Relaxed point defects in YSeAsCd (C2/m)

Each is one defect in a periodic cell, named by the atoms that it adds and removes. Nearby atoms may have rearranged, and its site needn't be the most stable one. Unless it was free, the lattice is the bulk crystal's, which may come from another functional.

One Se vacancy (As18Cd18Se17Y18), relaxed in r2SCAN+rVV10:
71
Lattice="-10.9376 -6.4817 -0.0623 -10.9376 6.4817 -0.0623 -19.5241 0 -13.5114" pbc="T T T"
Y -37.747 -2.016 -13.602
Y -30.471 -2.018 -13.563
Y -37.761 2.023 -13.573
Y -30.461 2.039 -13.571
Y -23.173 2.046 -13.517
Se -36.434 -0.012 -12.05
Se -29.228 -4.039 -11.971
Se -32.865 -2.414 -11.985
Se -29.129 0.008 -12.016
Se -21.853 0.018 -11.958
Se -32.868 2.449 -11.991
Se -29.224 4.065 -11.974
Se -25.574 2.425 -11.945
Y -24.314 -4.383 -10.381
Y -27.976 -2.097 -10.357
Y -27.948 2.113 -10.365
Y -24.313 4.408 -10.354
Y -20.645 -2.091 -10.315
Y -20.654 2.114 -10.311
As -26.78 -4.302 -8.854
As -30.415 -2.139 -8.812
As -23.159 -2.131 -8.813
As -34.015 0.029 -8.835
As -26.702 0.002 -8.804
As -30.432 2.164 -8.803
As -23.132 2.161 -8.765
As -26.782 4.336 -8.781
As -19.419 0.012 -8.723
Cd -21.963 -4.264 -7.758
Cd -25.595 -2.189 -7.768
Cd -29.194 0.015 -7.824
Cd -21.921 0.003 -7.789
Cd -14.636 0.03 -7.763
Cd -25.584 2.191 -7.769
Cd -21.95 4.311 -7.762
Cd -18.296 -2.182 -7.717
Cd -18.278 2.202 -7.726
Cd -19.474 -4.284 -5.875
Cd -23.119 -2.163 -5.909
Cd -15.811 -2.186 -5.863
Cd -26.772 0.006 -5.888
Cd -23.099 2.203 -5.907
Cd -15.817 2.194 -5.88
Cd -19.46 4.3 -5.883
Cd -19.489 0.013 -5.838
Cd -12.2 0.018 -5.812
As -18.266 -2.147 -4.853
As -21.98 0.014 -4.881
As -14.693 0.009 -4.853
As -18.262 2.167 -4.851
As -14.618 -4.325 -4.832
As -10.974 -2.136 -4.82
As -7.392 0.009 -4.814
As -10.995 2.18 -4.822
As -14.63 4.33 -4.832
Y -17.101 -4.375 -3.278
Y -20.729 -2.086 -3.302
Y -13.451 -2.089 -3.266
Y -20.739 2.118 -3.299
Y -13.474 2.1 -3.253
Y -17.102 4.391 -3.265
Se -12.177 -4.042 -1.655
Se -15.821 -2.421 -1.678
Se -12.18 4.067 -1.66
Se -8.514 -2.418 -1.592
Se -19.529 0.017 -1.64
Se -12.259 0.012 -1.617
Se -8.535 2.43 -1.636
Se -15.838 2.476 -1.607
Se -4.994 -0.001 -1.524
Y -3.575 -2.005 -0.034
